Relaxed structures: I4/mmm K2HgO2(110) on P-3m1 La2O2Se(0001)

3 cells of K2HgO2(110) on 8 of La2O2Se(0001), with [3-31] along [5-4-10]; the film is strained by +0.9% and −0.4% in the plane and −0.5% along its normal. The learned potential PET-MAD placed the film on the substrate, for up to three pairs of terminations. DFT then relaxed up to 6 Å on each side of the interface, with the rest of the substrate held and the rest of the film rigid, and the same atoms of each slab alone.

The interface (21 Hg, 42 K, 48 La, 90 O and 24 Se atoms), relaxed in r2SCAN+rVV10:
225
Lattice="-2.037 10.5846 0 -10.185 -3.5282 0 0 0 51.84" pbc="T T F"
O -10.187 -1.178 6.729
O -6.113 -1.178 6.729
O -8.15 2.351 6.729
O -4.076 2.351 6.729
O -10.187 5.879 6.729
O -6.113 5.879 6.729
O -2.039 5.879 6.729
O -4.076 9.407 6.729
La -8.151 -2.352 7.274
La -10.188 1.176 7.274
La -6.114 1.176 7.274
La -2.04 1.176 7.274
La -8.151 4.704 7.274
La -4.077 4.704 7.274
La -6.114 8.232 7.274
La -2.04 8.232 7.274
Se -8.149 0.003 9.354
Se -4.075 0.003 9.354
Se -0.001 0.003 9.354
Se -10.186 3.531 9.354
Se -6.112 3.531 9.354
Se -2.038 3.531 9.354
Se -8.149 7.059 9.354
Se -4.075 7.059 9.354
La -10.185 -1.176 11.428
La -6.111 -1.176 11.428
La -8.148 2.352 11.428
La -4.074 2.352 11.428
La -10.185 5.88 11.428
La -6.111 5.88 11.428
La -2.037 5.88 11.428
La -4.074 9.408 11.428
O -8.148 -2.352 12.058
O -10.185 1.176 12.058
O -6.111 1.176 12.058
O -2.037 1.176 12.058
O -8.148 4.704 12.058
O -4.074 4.704 12.058
O -6.111 8.232 12.058
O -2.037 8.232 12.058
O -10.185 -1.176 13.828
O -6.111 -1.176 13.828
O -8.148 2.352 13.828
O -4.074 2.352 13.828
O -10.185 5.88 13.828
O -6.111 5.88 13.828
O -2.037 5.88 13.828
O -4.074 9.408 13.828
La -8.148 -2.352 14.458
La -10.185 1.176 14.458
La -6.111 1.176 14.458
La -2.037 1.176 14.458
La -8.148 4.704 14.458
La -4.074 4.704 14.458
La -6.111 8.232 14.458
La -2.037 8.232 14.458
Se -8.148 0 16.519
Se -4.074 0 16.519
Se 0 0 16.519
Se -10.185 3.528 16.519
Se -6.111 3.528 16.519
Se -2.037 3.528 16.519
Se -8.148 7.056 16.519
Se -4.074 7.056 16.519
La -10.185 -1.176 18.58
La -6.111 -1.176 18.58
La -8.148 2.352 18.58
La -4.074 2.352 18.58
La -10.185 5.88 18.58
La -6.111 5.88 18.58
La -2.037 5.88 18.58
La -4.074 9.408 18.58
O -8.148 -2.352 19.21
O -10.185 1.176 19.21
O -6.111 1.176 19.21
O -2.037 1.176 19.21
O -8.148 4.704 19.21
O -4.074 4.704 19.21
O -6.111 8.232 19.21
O -2.037 8.232 19.21
O -10.185 -1.176 20.98
O -6.111 -1.176 20.98
O -8.148 2.352 20.98
O -4.074 2.352 20.98
O -10.185 5.88 20.98
O -6.111 5.88 20.98
O -2.037 5.88 20.98
O -4.074 9.408 20.98
La -8.138 -2.357 21.622
La -10.169 1.184 21.596
La -6.107 1.184 21.612
La -2.035 1.159 21.595
La -8.154 4.716 21.625
La -4.092 4.716 21.603
La -6.12 8.227 21.626
La -2.042 8.221 21.616
Se -2.023 3.526 23.548
Se -8.1 0.006 23.689
Se -4.062 -0.026 23.68
Se -10.171 3.531 23.694
Se -6.175 3.548 23.651
Se -12.2 6.996 23.705
Se -4.103 7.096 23.677
Se -8.167 7.072 23.763
La -10.179 -1.201 25.529
La -4.082 2.41 25.497
La -2.078 5.829 25.559
La -6.021 -1.122 25.876
La -8.211 2.283 25.851
La -10.151 5.8 25.899
La -6.115 5.893 25.86
La -4.039 9.493 25.891
O -10.323 1.076 26.235
O -2.062 1.365 26.207
O -4.072 4.681 26.157
O -6.049 1.301 26.328
O -8.174 4.62 26.349
O -2.045 8.078 26.396
O -6.053 8.303 26.35
O -8.132 -2.304 26.487
O -5.993 5.856 28.375
O -1.71 -0.504 28.462
O -8.579 1.75 28.549
O -5.5 -0.732 28.596
O -10.152 5.428 28.595
K -10.377 -0.455 28.716
Hg -7.004 0.552 28.696
K -3.476 1.385 28.715
K -11.005 2.798 28.726
Hg -4.226 4.962 28.721
K -8.605 7.473 28.737
Hg -1.862 9.545 28.663
O -2.47 4.096 28.944
K -7.843 4.182 28.927
K -5.478 8.317 28.95
Hg -8.397 -2.013 31.429
O -10.126 -1.062 31.369
K -1.68 0.27 31.402
K -9.106 1.562 31.437
O -3.954 1.681 31.423
O -11.38 2.972 31.443
K -5.003 -0.819 31.452
Hg -5.666 2.672 31.456
O -7.38 3.658 31.536
K -2.238 3.869 31.502
K -9.747 5.092 31.468
K -6.404 6.174 31.488
Hg -2.965 7.382 31.474
O -8.702 7.612 31.454
O -4.729 8.275 31.545
K -10.557 -0.839 34.172
O -5.286 -0.485 34.17
O -1.386 0.016 34.173
Hg -7.068 0.357 34.173
O -8.855 1.193 34.173
K -3.586 1.546 34.173
K -11.055 2.722 34.173
K -7.841 3.866 34.172
O -2.57 4.219 34.17
Hg -4.352 5.061 34.173
O -10.039 5.395 34.17
O -6.139 5.897 34.173
Hg -11.821 6.237 34.173
K -8.339 7.426 34.173
K -5.125 8.57 34.172
Hg -8.426 -1.995 36.886
O -10.213 -1.16 36.887
K -4.944 -0.806 36.887
K -1.73 0.337 36.885
K -9.199 1.513 36.885
O -3.928 1.867 36.884
Hg -5.71 2.709 36.886
O -11.397 3.043 36.884
O -7.497 3.545 36.887
K -2.228 3.898 36.887
K -9.697 5.074 36.887
K -6.483 6.218 36.885
Hg -2.994 7.413 36.886
O -8.681 7.747 36.884
O -4.781 8.249 36.887
K -10.557 -0.839 39.599
O -5.286 -0.485 39.597
O -1.386 0.016 39.6
Hg -7.068 0.357 39.6
O -8.855 1.193 39.6
K -3.586 1.546 39.6
K -11.055 2.722 39.6
K -7.841 3.866 39.599
O -2.57 4.219 39.597
Hg -4.352 5.061 39.6
O -10.039 5.395 39.597
O -6.139 5.897 39.6
Hg -11.821 6.237 39.6
K -8.339 7.426 39.6
K -5.125 8.57 39.599
Hg -8.429 -1.994 42.339
O -10.168 -1.049 42.344
K -4.964 -0.818 42.311
K -1.712 0.353 42.309
K -9.181 1.529 42.309
O -3.978 1.76 42.344
Hg -5.713 2.71 42.339
O -7.452 3.656 42.344
K -2.248 3.887 42.311
K -9.717 5.063 42.311
K -6.465 6.233 42.309
O -1.262 6.464 42.344
Hg -2.997 7.414 42.339
O -8.731 7.64 42.344
O -4.736 8.36 42.344
O -5.355 -0.616 45.018
O -1.325 0.15 45.017
Hg -7.072 0.36 45.024
O -8.794 1.326 45.017
O -2.639 4.088 45.018
Hg -4.356 5.064 45.024
O -10.108 5.264 45.018
O -6.078 6.031 45.017
Hg -11.825 6.24 45.024
K -10.554 -0.79 45.056
K -3.589 1.5 45.057
K -11.058 2.676 45.057
K -7.838 3.914 45.056
K -8.342 7.38 45.057
K -5.122 8.618 45.056

The strained slab of I4/mmm K2HgO2(110) alone (21 Hg, 42 K and 42 O atoms), relaxed in r2SCAN+rVV10:
105
Lattice="-2.037 10.5846 0 -10.185 -3.5282 0 0 0 30.24" pbc="T T F"
K -10.558 -0.785 6.974
O -5.354 -0.618 7.023
O -1.318 0.145 7.024
Hg -7.071 0.351 7.024
O -8.787 1.321 7.024
K -3.583 1.488 6.973
K -11.052 2.664 6.974
K -7.842 3.919 6.974
O -2.638 4.086 7.023
Hg -4.355 5.055 7.024
O -10.107 5.262 7.023
O -6.071 6.025 7.024
Hg -11.823 6.233 7.025
K -8.336 7.369 6.974
K -5.126 8.623 6.974
Hg -8.428 -2.001 9.676
O -10.159 -1.052 9.674
K -4.976 -0.821 9.704
K -1.696 0.347 9.705
K -9.165 1.523 9.705
O -3.981 1.755 9.673
Hg -5.712 2.703 9.676
O -7.443 3.652 9.674
K -2.26 3.884 9.704
K -9.729 5.06 9.704
K -6.449 6.227 9.705
O -1.265 6.459 9.674
Hg -2.996 7.407 9.676
O -8.734 7.635 9.674
O -4.728 8.357 9.674
K -10.556 -0.842 12.406
O -5.285 -0.488 12.405
O -1.385 0.013 12.408
Hg -7.068 0.354 12.407
O -8.854 1.189 12.408
K -3.585 1.543 12.408
K -11.054 2.719 12.408
K -7.84 3.862 12.406
O -2.569 4.216 12.405
Hg -4.351 5.058 12.407
O -10.038 5.392 12.405
O -6.138 5.894 12.408
Hg -11.82 6.234 12.407
K -8.338 7.423 12.408
K -5.124 8.567 12.406
Hg -8.425 -1.998 15.121
O -10.212 -1.163 15.122
K -4.943 -0.809 15.121
K -1.729 0.334 15.12
K -9.198 1.51 15.12
O -3.927 1.864 15.118
Hg -5.71 2.706 15.121
O -11.396 3.04 15.118
O -7.496 3.542 15.122
K -2.227 3.895 15.121
K -9.696 5.071 15.121
K -6.482 6.215 15.12
Hg -2.994 7.41 15.121
O -8.68 7.744 15.118
O -4.78 8.246 15.122
K -10.556 -0.842 17.833
O -5.285 -0.488 17.832
O -1.385 0.013 17.835
Hg -7.068 0.354 17.834
O -8.854 1.189 17.835
K -3.585 1.543 17.835
K -11.054 2.719 17.835
K -7.84 3.862 17.833
O -2.569 4.216 17.832
Hg -4.351 5.058 17.834
O -10.038 5.392 17.832
O -6.138 5.894 17.835
Hg -11.82 6.234 17.834
K -8.338 7.423 17.835
K -5.124 8.567 17.833
K -4.963 -0.821 20.546
K -1.711 0.35 20.544
K -9.18 1.526 20.544
K -2.247 3.884 20.546
K -9.716 5.06 20.546
K -6.464 6.23 20.544
Hg -8.428 -1.998 20.574
O -10.167 -1.052 20.579
O -3.977 1.757 20.579
Hg -5.712 2.707 20.574
O -7.451 3.652 20.579
O -1.261 6.461 20.579
Hg -2.996 7.411 20.574
O -8.73 7.637 20.579
O -4.735 8.357 20.579
K -10.553 -0.793 23.291
O -5.355 -0.619 23.252
O -1.324 0.147 23.251
Hg -7.071 0.357 23.259
O -8.793 1.323 23.251
K -3.588 1.496 23.291
K -11.057 2.672 23.291
K -7.837 3.911 23.291
O -2.639 4.085 23.252
Hg -4.355 5.061 23.259
O -10.108 5.261 23.252
O -6.077 6.028 23.251
Hg -11.824 6.237 23.259
K -8.341 7.377 23.291
K -5.121 8.615 23.291
